Relaxed structures: Fm-3m ThN(100) on C2/m Ni3Sn4(100)

6 cells of ThN(100) on 4 of Ni3Sn4(100), with [001] along [001]; the film is strained by +4.4% and +0.8% in the plane and −1.5% along its normal. The learned potential PET-MAD placed the film on the substrate, for up to three pairs of terminations. DFT then relaxed up to 6 Å on each side of the interface, with the rest of the substrate held and the rest of the film rigid, and the same atoms of each slab alone.

The interface (30 N, 24 Ni, 32 Sn and 30 Th atoms), relaxed in r2SCAN+rVV10:
116
Lattice="0 5.2005 0 -16.1625 0 0 0 0 35.84" pbc="T T F"
Sn -14.145 0.593 6.636
Sn -10.104 0.593 6.636
Sn -6.063 0.593 6.636
Sn -2.023 0.593 6.636
Sn -12.126 3.583 7.571
Sn -8.085 3.583 7.571
Sn -4.044 3.583 7.571
Sn -0.004 3.583 7.571
Ni -12.125 1.033 8.354
Ni -8.085 1.033 8.354
Ni -4.044 1.033 8.354
Ni -0.004 1.033 8.354
Ni -14.143 4.712 9.088
Ni -10.102 4.712 9.088
Ni -6.061 4.712 9.088
Ni -2.021 4.712 9.088
Sn -14.145 2.146 9.535
Sn -10.104 2.146 9.535
Sn -6.064 2.146 9.535
Sn -2.023 2.146 9.535
Sn -12.123 4.986 10.704
Sn -8.082 4.986 10.704
Sn -4.042 4.986 10.704
Sn -0.001 4.986 10.704
Ni -14.143 3.622 11.58
Ni -10.102 3.622 11.58
Ni -6.062 3.622 11.58
Ni -2.021 3.622 11.58
Sn -12.126 2.236 12.402
Sn -8.079 2.236 12.4
Sn -4.014 2.222 12.43
Sn -0.028 2.221 12.431
Sn -14.172 5.112 13.575
Sn -10.104 5.129 13.575
Sn -6.031 5.112 13.573
Sn -2.021 5.078 13.629
Ni -14.148 2.563 14.058
Ni -10.102 2.57 14.064
Ni -6.057 2.563 14.054
Ni -2.021 2.542 14.197
Ni -4.036 1.012 14.837
Ni -0.006 1.012 14.838
Ni -12.111 1.066 14.794
Ni -8.093 1.065 14.788
Sn -12.107 3.782 15.538
Sn -8.096 3.782 15.535
Sn -16.157 3.642 15.632
Sn -4.048 3.642 15.63
Sn -14.126 1.384 16.34
Sn -6.08 1.386 16.336
Sn -10.098 1.513 16.432
Sn -2.022 1.333 16.497
Ni -15.943 0.078 17.556
Ni -4.268 0.077 17.557
Ni -12.318 2.519 17.669
Ni -7.879 2.525 17.671
Th -15.559 2.569 19.182
Th -4.652 2.567 19.183
Th -12.693 5.136 19.174
Th -7.494 5.136 19.173
Th -2.022 5.088 19.328
Th -10.1 2.596 19.403
N -15.55 5.153 19.447
N -4.675 5.151 19.445
N -12.759 2.531 19.52
N -7.428 2.532 19.52
N -2.01 2.649 19.582
N -10.117 5.082 19.593
N -15.492 2.553 21.662
N -4.714 2.554 21.659
N -12.807 5.147 21.654
N -7.4 5.146 21.652
N -10.1 2.569 21.827
N -2.019 5.131 21.773
Th -15.464 5.151 21.838
Th -4.735 5.151 21.841
Th -12.831 2.549 21.86
Th -7.368 2.549 21.862
Th -2.028 2.522 21.908
Th -10.093 5.173 21.924
Th -15.487 2.55 24.38
N -12.793 2.55 24.38
Th -10.1 2.55 24.38
N -7.406 2.55 24.38
Th -4.712 2.55 24.38
N -2.018 2.55 24.38
N -15.487 5.15 24.38
Th -12.793 5.15 24.38
N -10.1 5.15 24.38
Th -7.406 5.15 24.38
N -4.712 5.15 24.38
Th -2.018 5.15 24.38
Th -12.789 2.546 26.845
Th -7.401 2.546 26.845
Th -2.014 2.546 26.845
Th -15.482 5.146 26.845
Th -10.095 5.146 26.845
Th -4.707 5.146 26.845
N -15.488 2.548 26.989
N -10.101 2.548 26.989
N -4.713 2.548 26.989
N -12.794 5.148 26.989
N -7.407 5.148 26.989
N -2.019 5.148 26.989
Th -15.482 2.544 29.319
N -12.79 2.549 29.256
Th -10.095 2.544 29.319
N -7.403 2.549 29.256
Th -4.707 2.544 29.319
N -2.015 2.549 29.256
N -15.484 5.149 29.256
Th -12.788 5.144 29.319
N -10.097 5.149 29.256
Th -7.401 5.144 29.319
N -4.709 5.149 29.256
Th -2.013 5.144 29.319

The strained slab of Fm-3m ThN(100) alone (30 N and 30 Th atoms), relaxed in r2SCAN+rVV10:
60
Lattice="0 5.2005 0 -16.1625 0 0 0 0 23.04" pbc="T T F"
Th -15.432 2.532 6.53
Th -10.043 2.532 6.529
Th -4.657 2.533 6.53
Th -12.86 5.134 6.53
Th -7.47 5.134 6.53
Th -2.085 5.132 6.53
N -13.049 2.543 6.582
N -7.66 2.55 6.581
N -2.273 2.556 6.581
N -15.242 5.148 6.582
N -9.854 5.157 6.582
N -4.469 5.152 6.58
N -15.463 2.538 8.853
N -10.075 2.536 8.853
N -4.688 2.538 8.854
N -12.828 5.139 8.852
N -7.44 5.138 8.854
N -2.053 5.137 8.854
Th -12.755 2.538 9.053
Th -7.367 2.538 9.053
Th -1.981 2.537 9.053
Th -15.536 5.138 9.053
Th -10.148 5.137 9.053
Th -4.76 5.138 9.053
Th -15.492 2.537 11.523
N -12.798 2.537 11.523
Th -10.104 2.537 11.523
N -7.41 2.537 11.523
Th -4.717 2.537 11.523
N -2.023 2.537 11.523
N -15.492 5.138 11.523
Th -12.798 5.138 11.523
N -10.104 5.138 11.523
Th -7.41 5.138 11.523
N -4.717 5.138 11.523
Th -2.023 5.138 11.523
Th -12.793 2.533 13.989
Th -7.406 2.533 13.989
Th -2.018 2.533 13.989
Th -15.487 5.133 13.989
Th -10.099 5.133 13.989
Th -4.712 5.133 13.989
N -15.493 2.535 14.132
N -10.105 2.535 14.132
N -4.718 2.535 14.132
N -12.799 5.136 14.132
N -7.411 5.136 14.132
N -2.024 5.136 14.132
N -12.795 2.536 16.399
N -7.407 2.536 16.399
N -2.02 2.536 16.399
N -15.489 5.137 16.399
N -10.101 5.137 16.399
N -4.714 5.137 16.399
Th -15.486 2.532 16.462
Th -10.099 2.532 16.462
Th -4.712 2.532 16.462
Th -12.793 5.132 16.462
Th -7.405 5.132 16.462
Th -2.018 5.132 16.462

The interface (30 N, 24 Ni, 32 Sn and 30 Th atoms), relaxed in r2SCAN+rVV10:
116
Lattice="0 5.2005 0 -16.1625 0 0 0 0 36" pbc="T T F"
Sn -14.144 3.26 6.513
Sn -10.103 3.26 6.513
Sn -6.062 3.26 6.513
Sn -2.022 3.26 6.513
Ni -12.124 2.052 7.429
Ni -8.083 2.052 7.429
Ni -4.043 2.052 7.429
Ni -0.002 2.052 7.429
Sn -14.142 0.588 8.094
Sn -10.102 0.588 8.094
Sn -6.061 0.588 8.094
Sn -2.021 0.588 8.094
Sn -12.123 3.597 9.309
Sn -8.082 3.597 9.309
Sn -4.042 3.597 9.309
Sn -0.001 3.597 9.309
Ni -12.124 0.982 9.854
Ni -8.083 0.982 9.854
Ni -4.043 0.982 9.854
Ni -0.002 0.982 9.854
Ni -14.143 4.711 10.623
Ni -10.102 4.711 10.623
Ni -6.062 4.711 10.623
Ni -2.021 4.711 10.623
Sn -14.145 2.104 11.138
Sn -10.105 2.104 11.138
Sn -6.064 2.104 11.138
Sn -2.023 2.104 11.138
Sn -12.098 5.047 12.304
Sn -8.073 5.032 12.328
Sn -4.057 5.025 12.317
Sn -0.008 5.041 12.289
Ni -14.125 3.671 13.083
Ni -2.031 3.67 13.133
Ni -6.069 3.621 13.156
Ni -10.084 3.666 13.161
Sn -0.018 2.3 13.904
Sn -12.066 2.291 13.96
Sn -8.117 2.254 14.012
Sn -4.014 2.257 13.968
Sn -14.124 0.002 15.107
Sn -6.06 5.069 15.277
Sn -1.982 5.14 15.271
Sn -10.138 5.092 15.362
Ni -14.141 2.578 15.464
Ni -6.045 2.453 15.614
Ni -1.963 2.558 15.65
Ni -10.137 2.523 15.754
Ni -4.011 0.997 16.313
Ni -16.104 1.137 16.275
Ni -12.19 1.11 16.336
Ni -8.085 0.951 16.363
Sn -16.019 3.739 16.843
Sn -4.024 3.528 16.905
Sn -12.314 3.695 16.94
Sn -8.021 3.441 16.986
Th -14.199 5.169 19.356
Th -10.963 2.406 19.478
Th -5.771 2.496 19.47
Th -3.202 5.192 19.526
Th -0.561 2.43 19.582
Th -8.429 5.191 19.586
N -5.724 0.103 19.844
N -14.323 2.276 19.841
N -10.79 0.06 19.867
N -0.461 0.055 19.877
N -3.21 2.317 19.884
N -8.631 2.369 19.895
N -11.228 2.507 21.924
N -13.933 5.081 21.877
N -5.826 2.525 21.973
N -0.483 2.514 22.042
N -3.15 5.128 21.996
Th -13.923 2.498 22.103
Th -11.245 5.098 22.133
N -8.456 5.124 22.062
Th -8.46 2.542 22.211
Th -3.174 2.54 22.206
Th -5.808 5.116 22.192
Th -0.474 5.085 22.205
N -13.915 2.512 24.685
Th -11.221 2.512 24.685
N -8.527 2.512 24.685
Th -5.834 2.512 24.685
N -3.14 2.512 24.685
Th -0.446 2.512 24.685
Th -13.915 5.112 24.685
N -11.221 5.112 24.685
Th -8.527 5.112 24.685
N -5.834 5.112 24.685
Th -3.14 5.112 24.685
N -0.446 5.112 24.685
Th -13.91 2.507 27.15
Th -8.523 2.507 27.15
Th -3.135 2.507 27.15
Th -11.217 5.108 27.15
Th -5.829 5.108 27.15
Th -0.442 5.108 27.15
N -11.222 2.51 27.294
N -5.835 2.51 27.294
N -0.447 2.51 27.294
N -13.916 5.11 27.294
N -8.528 5.11 27.294
N -3.141 5.11 27.294
N -13.912 2.511 29.561
Th -11.216 2.506 29.624
N -8.525 2.511 29.561
Th -5.829 2.506 29.624
N -3.137 2.511 29.561
Th -0.441 2.506 29.624
Th -13.91 5.106 29.624
N -11.218 5.111 29.561
Th -8.522 5.106 29.624
N -5.831 5.111 29.561
Th -3.135 5.106 29.624
N -0.443 5.111 29.561

The interface (30 N, 24 Ni, 32 Sn and 30 Th atoms), relaxed in r2SCAN+rVV10:
116
Lattice="0 5.2005 0 -16.1625 0 0 0 0 36" pbc="T T F"
Sn -12.124 3.753 6.534
Sn -8.084 3.753 6.534
Sn -4.043 3.753 6.534
Sn -0.003 3.753 6.534
Ni -12.122 1.063 7.318
Ni -8.081 1.063 7.318
Ni -4.041 1.063 7.318
Ni 0 1.063 7.318
Ni -14.144 4.776 7.99
Ni -10.104 4.776 7.99
Ni -6.063 4.776 7.99
Ni -2.022 4.776 7.99
Sn -14.144 2.205 8.285
Sn -10.104 2.205 8.285
Sn -6.063 2.205 8.285
Sn -2.022 2.205 8.285
Sn -12.122 4.99 9.604
Sn -8.082 4.99 9.604
Sn -4.041 4.99 9.604
Sn -0.001 4.99 9.604
Ni -14.142 3.611 10.438
Ni -10.101 3.611 10.438
Ni -6.061 3.611 10.438
Ni -2.02 3.611 10.438
Sn -12.122 2.22 11.245
Sn -8.081 2.22 11.245
Sn -4.041 2.22 11.245
Sn 0 2.22 11.245
Sn -10.122 5.15 12.43
Sn -6.011 5.142 12.45
Sn -14.195 5.129 12.468
Sn -2.007 5.118 12.485
Ni -14.177 2.499 12.895
Ni -10.113 2.524 12.863
Ni -6.031 2.513 12.887
Ni -2.011 2.487 12.902
Ni -8.065 1.094 13.699
Ni -4.012 1.044 13.845
Ni -12.161 1.066 13.759
Ni -0.021 1.038 13.879
Sn -12.167 3.634 14.219
Sn -8.059 3.663 14.187
Sn -4.013 3.609 14.294
Sn -0.02 3.602 14.349
Sn -10.132 1.407 15.353
Sn -14.133 1.337 15.509
Sn -6.039 1.359 15.463
Sn -2.048 1.296 15.577
Ni -8.129 0.106 16.092
Ni -12.07 5.149 16.17
Ni -4.12 5.045 16.322
Ni -16.134 5.097 16.338
Sn -10 3.833 16.836
Sn -6.363 3.791 16.968
Sn -13.992 3.819 17.07
Sn -2.048 3.843 17.164
Th -8.458 1.407 18.86
Th -13.39 1.573 19.622
Th -2.351 1.589 19.636
Th -4.84 4.302 19.637
Th -15.914 4.226 19.663
N -10.66 1.567 19.841
Th -10.821 4.228 19.779
N -15.85 1.543 19.942
N -8.437 4.633 19.93
N -4.662 1.544 19.971
N -2.551 4.325 20.029
N -13.402 4.438 20.032
N -13.27 1.627 22.076
N -2.377 1.637 22.124
N -15.95 4.233 22.135
N -5.211 4.252 22.061
Th -5.189 1.654 22.242
N -10.572 4.197 22.199
Th -7.914 4.269 22.167
Th -15.941 1.634 22.334
Th -10.595 1.641 22.298
N -7.866 1.7 22.347
Th -13.306 4.21 22.35
Th -2.4 4.228 22.35
N -15.951 1.647 24.805
Th -13.257 1.647 24.805
N -10.563 1.647 24.805
Th -7.869 1.647 24.805
N -5.176 1.647 24.805
Th -2.482 1.647 24.805
Th -15.951 4.247 24.805
N -13.257 4.247 24.805
Th -10.563 4.247 24.805
N -7.869 4.247 24.805
Th -5.176 4.247 24.805
N -2.482 4.247 24.805
Th -15.946 1.643 27.27
Th -10.559 1.643 27.27
Th -5.171 1.643 27.27
Th -13.252 4.243 27.27
Th -7.865 4.243 27.27
Th -2.477 4.243 27.27
N -13.258 1.645 27.414
N -7.87 1.645 27.414
N -2.483 1.645 27.414
N -15.952 4.246 27.414
N -10.564 4.246 27.414
N -5.177 4.246 27.414
N -15.948 1.646 29.681
Th -13.252 1.641 29.745
N -10.56 1.646 29.681
Th -7.864 1.641 29.745
N -5.173 1.646 29.681
Th -2.477 1.641 29.745
Th -15.945 4.242 29.745
N -13.254 4.247 29.681
Th -10.558 4.242 29.745
N -7.866 4.247 29.681
Th -5.17 4.242 29.745
N -2.479 4.247 29.681
